Relaxed structures: P4/mbm KAlF4(001) on P2/c ScNbO4(110)

3 cells of KAlF4(001) on 2 of ScNbO4(110), with [100] along [001]; the film is strained by +2.3% and −0.6% in the plane and −0.1% along its normal. The learned potential PET-MAD placed the film on the substrate, for up to three pairs of terminations. DFT then relaxed up to 6 Å on each side of the interface, with the rest of the substrate held and the rest of the film rigid, and the same atoms of each slab alone.

The interface (18 Al, 72 F, 18 K, 20 Nb, 80 O and 20 Sc atoms), relaxed in r2SCAN+rVV10:
228
Lattice="5.0889 0 0 -0.1925 14.8834 0 0 0 50.4" pbc="T T F"
O 3.832 0.839 6.97
O 4.315 4.289 7.026
O 3.736 8.281 6.97
O 4.219 11.731 7.026
Sc 4.082 6.288 7.607
Sc 3.986 13.73 7.607
Nb 3.822 2.581 7.702
Nb 3.726 10.023 7.702
O 2.097 2.981 8.095
O 2.001 10.422 8.095
O 0.758 6.882 8.204
O 0.661 14.324 8.204
O 4.709 2.303 9.342
O 3.103 5.982 9.337
O 4.613 9.745 9.342
O 3.006 13.424 9.337
Nb 1.427 6.907 9.918
Nb 1.331 14.349 9.918
Sc 1.402 3.164 9.969
Sc 1.306 10.605 9.969
O 2.261 1.176 10.169
O 0.499 4.988 10.204
O 2.165 8.617 10.169
O 0.403 12.43 10.204
O 3.152 3.673 11.043
O 4.894 7.287 10.994
O 3.056 11.114 11.043
O 4.798 14.729 10.994
Sc 3.98 1.618 11.262
Nb 3.972 5.343 11.27
Sc 3.884 9.06 11.262
Nb 3.876 12.784 11.27
O 2.365 6.351 11.777
O 2.268 13.793 11.777
O 0.609 2.643 11.897
O 0.513 10.085 11.897
O 4.734 5.283 12.983
O 4.638 12.725 12.983
O 3.023 1.581 13.078
O 2.926 9.023 13.078
Nb 1.417 2.604 13.592
Sc 1.369 6.321 13.595
Nb 1.32 10.046 13.592
Sc 1.272 13.763 13.595
O 0.478 0.673 13.849
O 2.19 4.303 13.815
O 0.382 8.115 13.849
O 2.094 11.745 13.815
O 4.899 2.946 14.685
O 3.091 6.758 14.719
O 4.803 10.388 14.685
O 2.995 14.199 14.719
Nb 3.961 1.015 14.942
Sc 3.913 4.74 14.938
Nb 3.865 8.456 14.942
Sc 3.817 12.181 14.938
O 2.355 2.038 15.456
O 2.259 9.48 15.456
O 0.547 5.778 15.551
O 0.451 13.219 15.551
O 4.734 0.959 16.654
O 2.926 4.699 16.749
O 4.638 8.401 16.654
O 2.83 12.14 16.749
Sc 1.369 1.997 17.267
Nb 1.32 5.722 17.264
Sc 1.272 9.439 17.267
Nb 1.224 13.164 17.264
O 0.382 3.791 17.52
O 2.094 7.421 17.486
O 0.286 11.232 17.52
O 1.998 14.863 17.486
O 3.091 2.433 18.391
O 4.803 6.064 18.357
O 2.995 9.875 18.391
O 4.707 13.505 18.357
Sc 3.913 0.416 18.61
Nb 3.865 4.132 18.613
Sc 3.817 7.857 18.61
Nb 3.769 11.574 18.613
O 2.259 5.156 19.128
O 2.162 12.597 19.128
O 0.547 1.454 19.223
O 0.451 8.895 19.223
O 4.692 4.107 20.285
O 4.581 11.548 20.307
O 2.813 7.817 20.436
O 2.909 0.359 20.451
Nb 1.303 1.368 20.949
Sc 1.303 5.161 20.93
Nb 1.207 8.835 20.945
Sc 1.211 12.595 20.955
O 2.123 3.044 21.146
O 0.279 6.907 21.207
O 2.028 10.508 21.164
O 0.182 14.329 21.252
O 4.757 1.736 21.985
O 4.666 9.194 21.983
O 3.011 5.569 22.06
O 2.925 13.008 22.081
Sc 3.89 3.566 22.165
Sc 3.777 11.02 22.216
Nb 3.753 7.29 22.308
Nb 3.641 14.741 22.354
O 0.55 4.469 22.775
O 2.159 0.739 22.928
O 2.088 8.2 22.899
O 0.454 11.886 22.858
O 3.216 3.631 24.033
O 4.483 7.317 24.011
O 3.045 11.118 24.11
O 4.319 14.826 24.082
Nb 1.501 4.166 24.363
Nb 1.327 11.576 24.488
Sc 1.135 7.943 24.709
Sc 1.2 0.413 24.774
O 0.896 2.547 25.044
O 0.667 9.895 25.017
O 1.543 5.886 25.078
O 1.374 13.356 25.119
K 3.741 1.868 26.168
K 3.798 6.653 26.422
K 3.862 11.711 26.561
F 3.808 4.247 26.78
F 1.388 1.017 27.021
F 1.324 11.539 26.995
F 1.22 7.39 27.071
F 3.869 14.358 27.133
F 3.608 9.09 27.171
F 4.942 2.681 28.425
F 2.364 3.109 28.371
F 0.207 5.301 28.43
Al 3.838 4.19 28.526
F 2.711 5.706 28.56
Al 1.349 1.659 28.731
F 4.802 12.648 28.743
F 2.24 13.159 28.673
Al 1.229 6.77 28.774
F 0.222 10.162 28.757
Al 1.242 11.658 28.783
Al 3.773 9.19 28.899
F 2.792 10.719 28.906
Al 3.744 14.156 28.855
F 2.918 0.774 29.033
F 4.74 7.656 28.989
F 0.357 0.231 29.175
F 2.251 8.206 29.191
F 3.845 4.147 30.273
F 1.32 2.072 30.455
F 1.205 6.418 30.505
F 1.196 11.715 30.54
F 3.636 13.95 30.603
F 3.906 9.299 30.651
K 3.89 1.737 31.84
K 1.314 4.217 31.839
K 3.826 6.698 31.84
K 1.25 9.178 31.839
K 3.762 11.659 31.84
K 1.186 14.139 31.839
F 1.345 1.736 33.131
F 3.861 4.218 33.131
F 1.28 6.697 33.131
F 3.797 9.179 33.131
F 1.216 11.658 33.131
F 3.733 14.14 33.131
F 0.383 0.203 34.899
F 2.917 0.786 34.897
Al 1.346 1.737 34.897
F 4.864 2.686 34.898
F 2.31 3.27 34.896
Al 3.859 4.217 34.897
F 0.319 5.164 34.899
F 2.853 5.747 34.897
Al 1.282 6.698 34.897
F 4.8 7.647 34.898
F 2.246 8.231 34.896
Al 3.795 9.178 34.897
F 0.255 10.126 34.899
F 2.789 10.708 34.897
Al 1.218 11.659 34.897
F 4.736 12.608 34.898
F 2.182 13.192 34.896
Al 3.731 14.139 34.897
F 1.347 1.738 36.662
F 3.858 4.216 36.662
F 1.283 6.699 36.662
F 3.794 9.178 36.662
F 1.219 11.66 36.662
F 3.73 14.139 36.662
K 3.89 1.737 37.955
K 1.314 4.217 37.954
K 3.826 6.698 37.955
K 1.25 9.178 37.954
K 3.762 11.659 37.955
K 1.186 14.139 37.954
F 1.342 1.73 39.255
F 3.841 4.225 39.262
F 1.278 6.691 39.255
F 3.777 9.186 39.262
F 1.214 11.653 39.255
F 3.713 14.147 39.262
F 0.364 0.206 41.023
F 2.88 0.76 41.028
Al 1.332 1.734 41.021
F 4.872 2.704 41.001
F 2.303 3.257 41.023
Al 3.846 4.213 41.031
F 0.3 5.167 41.023
F 2.816 5.721 41.028
Al 1.268 6.695 41.021
F 4.807 7.665 41.001
F 2.239 8.218 41.023
Al 3.781 9.175 41.031
F 0.236 10.128 41.023
F 2.752 10.682 41.028
Al 1.204 11.656 41.021
F 4.743 12.626 41.001
F 2.175 13.179 41.023
Al 3.717 14.136 41.031
F 1.321 1.741 42.791
F 3.852 4.205 42.798
F 1.257 6.702 42.791
F 3.787 9.166 42.798
F 1.193 11.663 42.791
F 3.723 14.127 42.798
K 1.307 4.221 43.43
K 1.243 9.182 43.43
K 1.179 14.143 43.43

The strained slab of P4/mbm KAlF4(001) alone (18 Al, 72 F and 18 K atoms), relaxed in r2SCAN+rVV10:
108
Lattice="5.0889 0 0 -0.1925 14.8834 0 0 0 30.24" pbc="T T F"
K 3.884 1.733 6.589
K 3.821 6.695 6.588
K 3.756 11.656 6.59
F 1.341 1.742 7.224
F 3.848 4.214 7.228
F 1.277 6.703 7.222
F 3.784 9.174 7.23
F 1.212 11.663 7.223
F 3.722 14.136 7.231
F 0.354 0.226 9.002
F 2.906 0.781 8.997
Al 1.34 1.738 8.991
F 4.863 2.695 9
F 2.326 3.249 9.009
Al 3.852 4.219 8.998
F 0.292 5.187 8.997
F 2.842 5.744 8.994
Al 1.276 6.7 8.99
F 4.797 7.655 9.002
F 2.262 8.211 9.014
Al 3.789 9.18 8.999
F 0.228 10.147 8.999
F 2.778 10.704 8.997
Al 1.211 11.661 8.99
F 4.732 12.615 9.001
F 2.197 13.171 9.008
Al 3.724 14.141 9
F 1.339 1.736 10.759
F 3.857 4.223 10.764
F 1.274 6.693 10.759
F 3.793 9.185 10.766
F 1.21 11.657 10.759
F 3.728 14.145 10.766
K 3.897 1.738 12.061
K 1.321 4.218 12.06
K 3.833 6.699 12.061
K 1.257 9.18 12.06
K 3.769 11.661 12.061
K 1.193 14.141 12.06
F 1.352 1.737 13.353
F 3.868 4.219 13.353
F 1.288 6.699 13.353
F 3.804 9.18 13.353
F 1.223 11.66 13.353
F 3.74 14.141 13.353
F 0.39 0.205 15.121
F 2.924 0.787 15.119
Al 1.353 1.738 15.119
F 4.871 2.687 15.119
F 2.317 3.271 15.117
Al 3.866 4.218 15.119
F 0.326 5.166 15.121
F 2.86 5.748 15.119
Al 1.289 6.699 15.119
F 4.807 7.649 15.119
F 2.253 8.232 15.117
Al 3.802 9.18 15.119
F 0.262 10.127 15.121
F 2.796 10.71 15.119
Al 1.225 11.661 15.119
F 4.743 12.61 15.119
F 2.189 13.193 15.117
Al 3.738 14.141 15.119
F 1.354 1.739 16.884
F 3.865 4.218 16.884
F 1.29 6.701 16.884
F 3.801 9.179 16.884
F 1.226 11.662 16.884
F 3.737 14.14 16.884
K 3.897 1.738 18.177
K 1.321 4.218 18.176
K 3.833 6.699 18.177
K 1.257 9.18 18.176
K 3.769 11.661 18.177
K 1.193 14.141 18.176
F 1.349 1.732 19.477
F 3.848 4.226 19.484
F 1.285 6.693 19.477
F 3.784 9.187 19.484
F 1.221 11.654 19.477
F 3.72 14.148 19.484
F 0.371 0.207 21.245
F 2.887 0.761 21.25
Al 1.339 1.735 21.243
F 4.879 2.705 21.222
F 2.31 3.258 21.245
F 0.307 5.168 21.245
F 2.823 5.722 21.25
Al 1.275 6.696 21.243
F 4.814 7.666 21.222
F 2.246 8.219 21.245
F 0.243 10.13 21.245
F 2.759 10.683 21.25
Al 1.21 11.657 21.243
F 4.75 12.627 21.222
F 2.182 13.181 21.245
Al 3.853 4.215 21.252
Al 3.788 9.176 21.252
Al 3.724 14.137 21.252
F 1.328 1.742 23.013
F 3.859 4.207 23.02
F 1.264 6.703 23.013
F 3.795 9.168 23.02
F 1.2 11.664 23.013
F 3.73 14.129 23.02
K 1.314 4.222 23.652
K 1.25 9.183 23.652
K 1.186 14.144 23.652
